Relaxed surfaces of NaNiB3O7 (Cmme)

Miller indices refer to the conventional cell with roughly a = 7.8 Å, b = 11.6 Å, c = 4.3 Å. A slab's termination, or an adsorbate's site, needn't be the most stable one. Unless it was free, the lattice is the bulk crystal's, which may come from another functional.

A (221) slab (24 B, 8 Na, 8 Ni and 56 O atoms), relaxed in r2SCAN+U:
96
Lattice="7.1272 0 0 2.7689 10.7927 0 0 0 25.1716" pbc="T T F"
O 6.193 1.755 7.404
O 3.559 1.355 7.595
O 2.528 4.178 8.152
O 7.332 4.214 8.154
B 1.38 4.93 8.232
Na 1.309 2.068 8.345
O 4.944 3.918 8.291
O 3.986 6.109 8.294
B 3.577 0.308 8.433
O 8.595 8.826 8.442
O 8.455 6.259 8.455
O 4.117 8.591 8.509
Ni 4.971 2.074 8.62
Na 6.179 7.163 8.628
Ni 2.755 7.403 8.595
B 3.74 4.756 8.653
B 8.79 10.074 8.834
O 4.922 0.166 8.978
O 5.352 10.448 9.016
B 6.239 4.145 9.059
B 4.161 9.711 9.3
O 2.885 10.617 9.295
O 6.317 2.764 9.791
O 3.676 2.208 9.97
O 6.227 5.19 9.986
O 3.576 4.685 10.186
O 2.654 7.578 10.581
B 3.574 3.274 10.833
O 4.142 9.476 10.834
O 5.029 7.261 10.915
O 7.465 7.462 10.921
B 8.565 8.257 10.916
O 1.335 1.26 11.176
B 6.061 2.721 11.238
Ni 0.033 0.007 11.276
Na 1.38 5.292 11.27
Ni 4.931 5.377 11.276
B 3.882 8.104 11.263
O 8.554 9.533 11.315
Na 6.29 10.763 11.335
O 5.816 1.319 11.644
O 4.891 3.524 11.643
O 2.5 3.205 11.762
B 6.296 7.462 11.77
B 1.382 2.383 12.005
O 7.228 3.266 11.972
O 6.285 6.092 12.466
O 3.633 5.628 12.565
O 6.263 8.563 12.607
O 3.611 8.099 12.705
O 7.026 0.133 13.2
B 5.745 1.015 13.167
O 4.627 0.193 13.409
B 3.601 6.728 13.402
O 1.311 2.079 13.528
O 5.005 10.667 13.529
Na 3.606 3.428 13.837
B 1.067 0.677 13.934
Ni 7.094 3.391 13.895
O 1.342 4.658 13.857
B 6.014 6.087 13.909
Ni 4.965 8.814 13.896
Na 8.516 8.899 13.901
O 5.793 2.138 13.995
B 3.553 0.124 14.339
O 5.754 4.715 14.338
B 8.458 5.934 14.255
O 2.431 6.729 14.251
O 4.867 6.93 14.256
O 7.242 6.613 14.59
O 6.32 9.506 14.986
O 3.451 1.19 15.201
O 3.67 9.001 15.185
O 0.81 0.634 15.381
O 7.011 3.573 15.877
B 5.735 4.48 15.872
B 3.657 10.046 16.113
O 2.206 3.232 16.194
O 4.544 3.743 16.156
B 1.106 4.117 16.338
Na 3.717 7.028 16.544
B 6.156 9.435 16.519
Ni 2.156 1.324 16.552
Ni 7.141 6.788 16.577
B 3.551 3.09 16.739
O 8.429 5.365 16.73
O 5.779 5.6 16.662
O 8.568 7.932 16.717
Na 5.818 1.33 16.827
O 5.91 8.081 16.878
B 8.516 9.261 16.939
O 4.952 10.273 16.881
O 2.565 9.977 17.017
O 7.368 10.013 17.019
O 3.569 2.043 17.577
O 0.934 1.644 17.767

A (001) slab (18 B, 6 Na, 6 Ni and 42 O atoms), relaxed in r2SCAN+U:
72
Lattice="7.1272 0 0 -2.7689 6.5673 0 0 0 27.6669" pbc="T T F"
O -0.094 1.501 6.448
O 4.653 1.642 6.438
O 2.273 1.783 6.448
B 5.831 1.215 7.022
B 3.475 2.069 7.022
B 1.09 1.642 7.227
O 5.757 0.51 8.192
O 3.549 2.773 8.192
O 1.32 0.566 8.259
O 0.859 2.717 8.259
Ni -0.013 0.526 9.431
Ni 2.192 2.758 9.431
Na 3.84 0.055 9.542
Na 5.466 3.229 9.542
O 5.807 0.971 10.566
O 3.499 2.313 10.566
O 1.304 0.5 10.845
O 0.875 2.784 10.845
O 2.086 4.782 10.797
O 4.452 5.069 10.797
O -0.295 4.925 10.884
B 0.852 4.21 11.421
B -1.442 5.641 11.421
B 3.269 4.925 11.625
B 1.09 1.642 11.738
B 5.759 0.943 11.957
B 3.548 2.341 11.957
O 4.653 1.642 12.49
O 3.498 3.757 12.547
O 3.04 6.094 12.547
O -0.077 1.452 12.623
O 2.256 1.832 12.623
O 0.877 4.166 12.837
O -1.467 5.685 12.837
Ni 0 0 13.833
Na 3.564 0 13.833
Na -1.384 3.284 13.833
Ni 2.179 3.284 13.833
O 5.825 0.883 14.83
O 3.481 2.401 14.83
O 2.102 4.736 15.044
O 4.435 5.115 15.044
O 1.319 0.473 15.119
O 0.86 2.81 15.119
O -0.295 4.925 15.176
B 0.811 4.226 15.71
B -1.4 5.625 15.71
B 3.269 4.925 15.928
B 1.09 1.642 16.042
B 5.8 0.927 16.246
B 3.506 2.357 16.246
O 4.653 1.642 16.783
O 3.483 3.783 16.822
O 3.054 6.068 16.822
O -0.093 1.498 16.87
O 2.272 1.785 16.87
O 0.859 4.255 17.101
O -1.449 5.596 17.101
Na -1.108 3.338 18.124
Na 0.518 6.513 18.124
Ni 2.166 3.81 18.236
Ni 4.371 6.041 18.236
O 3.5 3.85 19.408
O 3.038 6.001 19.408
O 0.809 3.794 19.474
O -1.399 6.057 19.474
B 3.269 4.925 20.44
B 0.883 4.498 20.644
B -1.473 5.353 20.644
O 2.086 4.784 21.219
O -0.295 4.925 21.228
O 4.452 5.067 21.219

A (111) slab (18 B, 6 Na, 6 Ni and 42 O atoms), relaxed in r2SCAN+U with the first 28 atoms held:
72
Lattice="7.1272 0 0 2.7689 7.8401 0 0 0 25.5812" pbc="T T F"
O 7.206 2.843 10.948
Ni 4.948 5.09 10.997
Na 8.512 5.09 10.997
O 2.69 7.336 11.046
B 5.753 0.301 11.335
O 5.027 6.979 11.279
O 7.422 7.256 11.314
B 3.858 7.634 11.894
O 1.347 1.242 11.992
B 6.322 6.918 12.132
O 3.637 4.878 12.266
O 6.295 5.378 12.323
O 5.816 1.092 12.472
Na 3.564 2.339 12.791
Ni 7.127 2.339 12.791
O 1.311 3.586 13.109
O 3.601 7.14 13.258
O 6.259 7.64 13.315
B 3.574 5.6 13.449
O 5.78 3.436 13.589
B 6.038 4.884 13.687
B 8.501 4.377 14.246
O 2.474 5.262 14.267
O 4.869 5.539 14.302
O 7.206 5.182 14.535
O 7.049 1.835 14.633
Ni 4.948 7.429 14.584
Na 8.512 7.429 14.584
O 2.683 5.006 7.571
Na 1.631 2.809 7.674
O 5.097 4.917 7.674
O 7.502 4.801 7.755
B 8.622 5.554 8
B 3.899 5.394 8.262
B 6.238 4.555 8.484
O 4.035 6.837 8.467
O 8.536 6.724 8.699
O 3.656 2.437 8.764
O 6.253 3.078 8.759
Na 6.309 7.747 9.159
Ni 2.79 7.797 9.263
O 1.301 1.244 9.508
O 3.658 4.793 9.681
O 6.265 5.295 9.731
B 3.607 3.248 9.87
O 5.777 1.101 10.025
B 6.017 2.557 10.063
B 1.359 2.053 10.653
O 2.439 2.963 10.663
O 4.865 3.202 10.755
O 2.268 1.493 14.832
O 4.684 1.71 14.872
B 5.764 2.621 14.913
B 1.1 2.133 15.472
O 1.333 3.577 15.573
B 3.571 1.451 15.664
O 3.565 7.202 15.831
O 6.219 7.737 15.931
O 5.802 3.441 16.037
Ni 7.062 4.701 16.313
Na 3.638 4.799 16.373
O 3.513 2.308 16.806
O 0.933 1.592 16.873
O 8.411 5.792 16.923
O 5.789 5.657 17.101
B 3.501 7.839 17.06
B 5.975 7.044 17.311
B 8.315 6.968 17.616
O 9.452 7.691 17.827
Ni 2.41 1.554 17.893
O 4.727 7.603 17.947
O 7.109 7.468 18.075
